Relaxed surfaces of Hf2WC3 (P63/mmc)

Miller indices refer to the conventional cell with roughly a = 3.1 Å, c = 16.3 Å. A slab's termination, or an adsorbate's site, needn't be the most stable one. Unless it was free, the lattice is the bulk crystal's, which may come from another functional.

A (10-10) slab (18 C, 12 Hf and 6 W atoms), relaxed in r2SCAN:
36
Lattice="3.1778 0 0 0 15.8962 0 0 0 26.0083" pbc="T T F"
W 0 11.922 7.868
C 1.589 10.613 8.442
C 1.589 13.232 8.442
Hf 0 9.303 9.372
Hf 0 14.541 9.372
C 1.589 0.032 10.209
C 1.589 7.916 10.209
W 1.589 11.922 10.302
Hf 0 1.313 11.201
Hf 0 6.635 11.201
C 0 10.641 11.16
C 0 13.203 11.16
C 1.589 2.719 12.086
C 1.589 5.229 12.086
Hf 1.589 9.321 12.073
Hf 1.589 14.523 12.073
C 0 0 13.004
W 0 3.974 12.978
C 0 7.948 13.004
W 0 11.922 13.031
Hf 1.589 1.373 13.935
Hf 1.589 6.575 13.935
C 1.589 10.668 13.922
C 1.589 13.177 13.922
C 0 2.693 14.849
C 0 5.255 14.849
Hf 0 9.261 14.807
Hf 0 14.583 14.807
W 1.589 3.974 15.707
C 1.589 7.98 15.799
C 1.589 15.864 15.799
Hf 0 1.355 16.636
Hf 0 6.593 16.636
C 1.589 2.665 17.566
C 1.589 5.284 17.566
W 0 3.974 18.141

A (10-10) slab with H added as an adsorbate (36 C, 1 H, 24 Hf and 12 W atoms), relaxed in r2SCAN with the first 56 atoms held:
73
Lattice="6.3557 0 0 0 15.8962 0 0 0 26.0083" pbc="T T F"
W 0 11.922 6.618
W 3.178 11.922 6.618
C 1.589 10.613 7.192
C 4.767 10.613 7.192
C 1.589 13.232 7.192
C 4.767 13.232 7.192
Hf 0 9.303 8.122
Hf 3.178 9.303 8.122
Hf 0 14.541 8.122
Hf 3.178 14.541 8.122
C 1.589 0.032 8.959
C 4.767 0.032 8.959
C 1.589 7.916 8.959
C 4.767 7.916 8.959
W 1.589 11.922 9.052
W 4.767 11.922 9.052
C 0 10.641 9.91
C 3.178 10.641 9.91
C 0 13.203 9.91
C 3.178 13.203 9.91
Hf 0 1.313 9.951
Hf 3.178 1.313 9.951
Hf 0 6.635 9.951
Hf 3.178 6.635 9.951
C 1.589 2.719 10.836
C 4.767 2.719 10.836
C 1.589 5.229 10.836
C 4.767 5.229 10.836
Hf 1.589 9.321 10.823
Hf 4.767 9.321 10.823
Hf 1.589 14.523 10.823
Hf 4.767 14.523 10.823
W 0 3.974 11.728
W 3.178 3.974 11.728
C 0 0 11.754
C 3.178 0 11.754
C 0 7.948 11.754
C 3.178 7.948 11.754
W 0 11.922 11.781
W 3.178 11.922 11.781
Hf 1.589 1.373 12.685
Hf 4.767 1.373 12.685
Hf 1.589 6.575 12.685
Hf 4.767 6.575 12.685
C 1.589 10.668 12.672
C 4.767 10.668 12.672
C 1.589 13.177 12.672
C 4.767 13.177 12.672
C 0 2.693 13.599
C 3.178 2.693 13.599
C 0 5.255 13.599
C 3.178 5.255 13.599
Hf 0 9.261 13.557
Hf 3.178 9.261 13.557
Hf 0 14.583 13.557
Hf 3.178 14.583 13.557
W 1.61 3.974 14.451
W 4.746 3.974 14.451
C 1.589 7.977 14.551
C 4.767 7.977 14.551
C 1.589 15.867 14.551
C 4.767 15.867 14.551
Hf 0 1.363 15.388
Hf 3.178 1.357 15.38
Hf 0 6.586 15.388
Hf 3.178 6.591 15.38
C 1.582 2.678 16.303
C 4.773 2.677 16.303
C 1.582 5.271 16.303
C 4.774 5.272 16.303
W 3.178 3.975 16.875
W 6.354 3.975 16.951
H 6.347 3.975 18.712

A (10-10) slab with H added as an adsorbate (36 C, 1 H, 24 Hf and 12 W atoms), relaxed in r2SCAN with the first 56 atoms held:
73
Lattice="6.3557 0 0 0 15.8962 0 0 0 26.0083" pbc="T T F"
W 0 11.922 6.618
W 3.178 11.922 6.618
C 1.589 10.613 7.192
C 4.767 10.613 7.192
C 1.589 13.232 7.192
C 4.767 13.232 7.192
Hf 0 9.303 8.122
Hf 3.178 9.303 8.122
Hf 0 14.541 8.122
Hf 3.178 14.541 8.122
C 1.589 0.032 8.959
C 4.767 0.032 8.959
C 1.589 7.916 8.959
C 4.767 7.916 8.959
W 1.589 11.922 9.052
W 4.767 11.922 9.052
C 0 10.641 9.91
C 3.178 10.641 9.91
C 0 13.203 9.91
C 3.178 13.203 9.91
Hf 0 1.313 9.951
Hf 3.178 1.313 9.951
Hf 0 6.635 9.951
Hf 3.178 6.635 9.951
C 1.589 2.719 10.836
C 4.767 2.719 10.836
C 1.589 5.229 10.836
C 4.767 5.229 10.836
Hf 1.589 9.321 10.823
Hf 4.767 9.321 10.823
Hf 1.589 14.523 10.823
Hf 4.767 14.523 10.823
W 0 3.974 11.728
W 3.178 3.974 11.728
C 0 0 11.754
C 3.178 0 11.754
C 0 7.948 11.754
C 3.178 7.948 11.754
W 0 11.922 11.781
W 3.178 11.922 11.781
Hf 1.589 1.373 12.685
Hf 4.767 1.373 12.685
Hf 1.589 6.575 12.685
Hf 4.767 6.575 12.685
C 1.589 10.668 12.672
C 4.767 10.668 12.672
C 1.589 13.177 12.672
C 4.767 13.177 12.672
C 0 2.693 13.599
C 3.178 2.693 13.599
C 0 5.255 13.599
C 3.178 5.255 13.599
Hf 0 9.261 13.557
Hf 3.178 9.261 13.557
Hf 0 14.583 13.557
Hf 3.178 14.583 13.557
W 1.589 3.974 14.435
W 4.767 3.974 14.448
C 1.589 7.973 14.551
C 4.767 7.973 14.552
C 1.589 15.872 14.551
C 4.767 15.872 14.552
Hf 0.01 1.369 15.386
Hf 3.168 1.369 15.386
Hf 0.01 6.579 15.386
Hf 3.168 6.579 15.386
C 4.767 2.642 16.252
C 1.589 2.74 16.32
C 1.589 5.208 16.32
C 4.767 5.306 16.252
W 3.312 3.974 16.952
W 6.222 3.974 16.952
H 4.767 3.974 18.324

A (10-10) slab with N added as an adsorbate (36 C, 24 Hf, 1 N and 12 W atoms), relaxed in r2SCAN with the first 56 atoms held:
73
Lattice="6.3557 0 0 0 15.8962 0 0 0 26.0083" pbc="T T F"
W 0 11.922 6.618
W 3.178 11.922 6.618
C 1.589 10.613 7.192
C 4.767 10.613 7.192
C 1.589 13.232 7.192
C 4.767 13.232 7.192
Hf 0 9.303 8.122
Hf 3.178 9.303 8.122
Hf 0 14.541 8.122
Hf 3.178 14.541 8.122
C 1.589 0.032 8.959
C 4.767 0.032 8.959
C 1.589 7.916 8.959
C 4.767 7.916 8.959
W 1.589 11.922 9.052
W 4.767 11.922 9.052
C 0 10.641 9.91
C 3.178 10.641 9.91
C 0 13.203 9.91
C 3.178 13.203 9.91
Hf 0 1.313 9.951
Hf 3.178 1.313 9.951
Hf 0 6.635 9.951
Hf 3.178 6.635 9.951
C 1.589 2.719 10.836
C 4.767 2.719 10.836
C 1.589 5.229 10.836
C 4.767 5.229 10.836
Hf 1.589 9.321 10.823
Hf 4.767 9.321 10.823
Hf 1.589 14.523 10.823
Hf 4.767 14.523 10.823
W 0 3.974 11.728
W 3.178 3.974 11.728
C 0 0 11.754
C 3.178 0 11.754
C 0 7.948 11.754
C 3.178 7.948 11.754
W 0 11.922 11.781
W 3.178 11.922 11.781
Hf 1.589 1.373 12.685
Hf 4.767 1.373 12.685
Hf 1.589 6.575 12.685
Hf 4.767 6.575 12.685
C 1.589 10.668 12.672
C 4.767 10.668 12.672
C 1.589 13.177 12.672
C 4.767 13.177 12.672
C 0 2.693 13.599
C 3.178 2.693 13.599
C 0 5.255 13.599
C 3.178 5.255 13.599
Hf 0 9.261 13.557
Hf 3.178 9.261 13.557
Hf 0 14.583 13.557
Hf 3.178 14.583 13.557
W 1.589 3.974 14.399
W 4.767 3.974 14.467
C 1.589 7.97 14.554
C 4.767 7.98 14.552
C 1.589 15.875 14.554
C 4.767 15.865 14.552
Hf 3.199 1.383 15.386
Hf 6.334 1.383 15.386
Hf 3.199 6.565 15.386
Hf 6.334 6.565 15.386
C 1.589 2.687 16.181
C 1.589 5.261 16.181
C 4.767 2.704 16.378
C 4.767 5.245 16.378
W 0.189 3.974 17.056
W 2.989 3.974 17.056
N 1.589 3.974 18.38

A (10-10) slab with N added as an adsorbate (36 C, 24 Hf, 1 N and 12 W atoms), relaxed in r2SCAN with the first 56 atoms held:
73
Lattice="6.3557 0 0 0 15.8962 0 0 0 26.0083" pbc="T T F"
W 0 11.922 6.618
W 3.178 11.922 6.618
C 1.589 10.613 7.192
C 4.767 10.613 7.192
C 1.589 13.232 7.192
C 4.767 13.232 7.192
Hf 0 9.303 8.122
Hf 3.178 9.303 8.122
Hf 0 14.541 8.122
Hf 3.178 14.541 8.122
C 1.589 0.032 8.959
C 4.767 0.032 8.959
C 1.589 7.916 8.959
C 4.767 7.916 8.959
W 1.589 11.922 9.052
W 4.767 11.922 9.052
C 0 10.641 9.91
C 3.178 10.641 9.91
C 0 13.203 9.91
C 3.178 13.203 9.91
Hf 0 1.313 9.951
Hf 3.178 1.313 9.951
Hf 0 6.635 9.951
Hf 3.178 6.635 9.951
C 1.589 2.719 10.836
C 4.767 2.719 10.836
C 1.589 5.229 10.836
C 4.767 5.229 10.836
Hf 1.589 9.321 10.823
Hf 4.767 9.321 10.823
Hf 1.589 14.523 10.823
Hf 4.767 14.523 10.823
W 0 3.974 11.728
W 3.178 3.974 11.728
C 0 0 11.754
C 3.178 0 11.754
C 0 7.948 11.754
C 3.178 7.948 11.754
W 0 11.922 11.781
W 3.178 11.922 11.781
Hf 1.589 1.373 12.685
Hf 4.767 1.373 12.685
Hf 1.589 6.575 12.685
Hf 4.767 6.575 12.685
C 1.589 10.668 12.672
C 4.767 10.668 12.672
C 1.589 13.177 12.672
C 4.767 13.177 12.672
C 0 2.693 13.599
C 3.178 2.693 13.599
C 0 5.255 13.599
C 3.178 5.255 13.599
Hf 0 9.261 13.557
Hf 3.178 9.261 13.557
Hf 0 14.583 13.557
Hf 3.178 14.583 13.557
W 1.589 4.002 14.449
W 4.767 3.972 14.466
C 4.767 7.981 14.544
C 1.589 15.878 14.545
C 1.589 7.98 14.558
C 4.767 15.879 14.568
Hf 3.182 1.335 15.378
Hf 6.351 1.335 15.378
Hf 3.185 6.603 15.389
Hf 6.349 6.603 15.389
C 1.589 5.218 16.213
C 4.767 2.65 16.32
C 4.767 5.344 16.368
C 1.589 2.355 16.784
W 3.244 3.959 16.904
W 6.29 3.959 16.904
N 1.589 3.113 17.883

A (10-10) slab (36 C, 24 Hf and 12 W atoms), relaxed in HSE06+D4 with the first 56 atoms held:
72
Lattice="6.3557 0 0 0 15.8962 0 0 0 26.0083" pbc="T T F"
W 0 11.922 6.618
W 3.178 11.922 6.618
C 1.589 10.613 7.192
C 4.767 10.613 7.192
C 1.589 13.232 7.192
C 4.767 13.232 7.192
Hf 0 9.303 8.122
Hf 3.178 9.303 8.122
Hf 0 14.541 8.122
Hf 3.178 14.541 8.122
C 1.589 0.032 8.959
C 4.767 0.032 8.959
C 1.589 7.916 8.959
C 4.767 7.916 8.959
W 1.589 11.922 9.052
W 4.767 11.922 9.052
C 0 10.641 9.91
C 3.178 10.641 9.91
C 0 13.203 9.91
C 3.178 13.203 9.91
Hf 0 1.313 9.951
Hf 3.178 1.313 9.951
Hf 0 6.635 9.951
Hf 3.178 6.635 9.951
C 1.589 2.719 10.836
C 4.767 2.719 10.836
C 1.589 5.229 10.836
C 4.767 5.229 10.836
Hf 1.589 9.321 10.823
Hf 4.767 9.321 10.823
Hf 1.589 14.523 10.823
Hf 4.767 14.523 10.823
W 0 3.974 11.728
W 3.178 3.974 11.728
C 0 0 11.754
C 3.178 0 11.754
C 0 7.948 11.754
C 3.178 7.948 11.754
W 0 11.922 11.781
W 3.178 11.922 11.781
Hf 1.589 1.373 12.685
Hf 4.767 1.373 12.685
Hf 1.589 6.575 12.685
Hf 4.767 6.575 12.685
C 1.589 10.668 12.672
C 4.767 10.668 12.672
C 1.589 13.177 12.672
C 4.767 13.177 12.672
C 0 2.693 13.599
C 3.178 2.693 13.599
C 0 5.255 13.599
C 3.178 5.255 13.599
Hf 0 9.261 13.557
Hf 3.178 9.261 13.557
Hf 0 14.583 13.557
Hf 3.178 14.583 13.557
W 1.589 3.974 14.442
W 4.767 3.974 14.442
C 1.589 7.975 14.541
C 4.767 7.975 14.541
C 1.589 15.869 14.541
C 4.767 15.869 14.541
Hf 0 1.358 15.373
Hf 3.178 1.358 15.373
Hf 0 6.59 15.373
Hf 3.178 6.59 15.373
C 1.589 2.685 16.27
C 4.767 2.685 16.27
C 1.589 5.263 16.27
C 4.767 5.263 16.27
W 0 3.974 16.862
W 3.178 3.974 16.862

A (10-10) slab with N added as an adsorbate (36 C, 24 Hf, 1 N and 12 W atoms), relaxed in HSE06+D4 with the first 56 atoms held:
73
Lattice="6.3557 0 0 0 15.8962 0 0 0 26.0083" pbc="T T F"
W 0 11.922 6.618
W 3.178 11.922 6.618
C 1.589 10.613 7.192
C 4.767 10.613 7.192
C 1.589 13.232 7.192
C 4.767 13.232 7.192
Hf 0 9.303 8.122
Hf 3.178 9.303 8.122
Hf 0 14.541 8.122
Hf 3.178 14.541 8.122
C 1.589 0.032 8.959
C 4.767 0.032 8.959
C 1.589 7.916 8.959
C 4.767 7.916 8.959
W 1.589 11.922 9.052
W 4.767 11.922 9.052
C 0 10.641 9.91
C 3.178 10.641 9.91
C 0 13.203 9.91
C 3.178 13.203 9.91
Hf 0 1.313 9.951
Hf 3.178 1.313 9.951
Hf 0 6.635 9.951
Hf 3.178 6.635 9.951
C 1.589 2.719 10.836
C 4.767 2.719 10.836
C 1.589 5.229 10.836
C 4.767 5.229 10.836
Hf 1.589 9.321 10.823
Hf 4.767 9.321 10.823
Hf 1.589 14.523 10.823
Hf 4.767 14.523 10.823
W 0 3.974 11.728
W 3.178 3.974 11.728
C 0 0 11.754
C 3.178 0 11.754
C 0 7.948 11.754
C 3.178 7.948 11.754
W 0 11.922 11.781
W 3.178 11.922 11.781
Hf 1.589 1.373 12.685
Hf 4.767 1.373 12.685
Hf 1.589 6.575 12.685
Hf 4.767 6.575 12.685
C 1.589 10.668 12.672
C 4.767 10.668 12.672
C 1.589 13.177 12.672
C 4.767 13.177 12.672
C 0 2.693 13.599
C 3.178 2.693 13.599
C 0 5.255 13.599
C 3.178 5.255 13.599
Hf 0 9.261 13.557
Hf 3.178 9.261 13.557
Hf 0 14.583 13.557
Hf 3.178 14.583 13.557
W 1.589 3.974 14.38
W 4.767 3.974 14.447
C 1.589 7.963 14.541
C 4.767 7.975 14.54
C 1.589 15.881 14.541
C 4.767 15.869 14.54
Hf 3.2 1.388 15.376
Hf 6.334 1.388 15.376
Hf 3.2 6.56 15.376
Hf 6.334 6.56 15.376
C 1.589 2.701 16.146
C 1.589 5.247 16.146
C 4.767 2.719 16.339
C 4.767 5.23 16.339
W 0.191 3.974 17.021
W 2.987 3.974 17.021
N 1.589 3.974 18.333
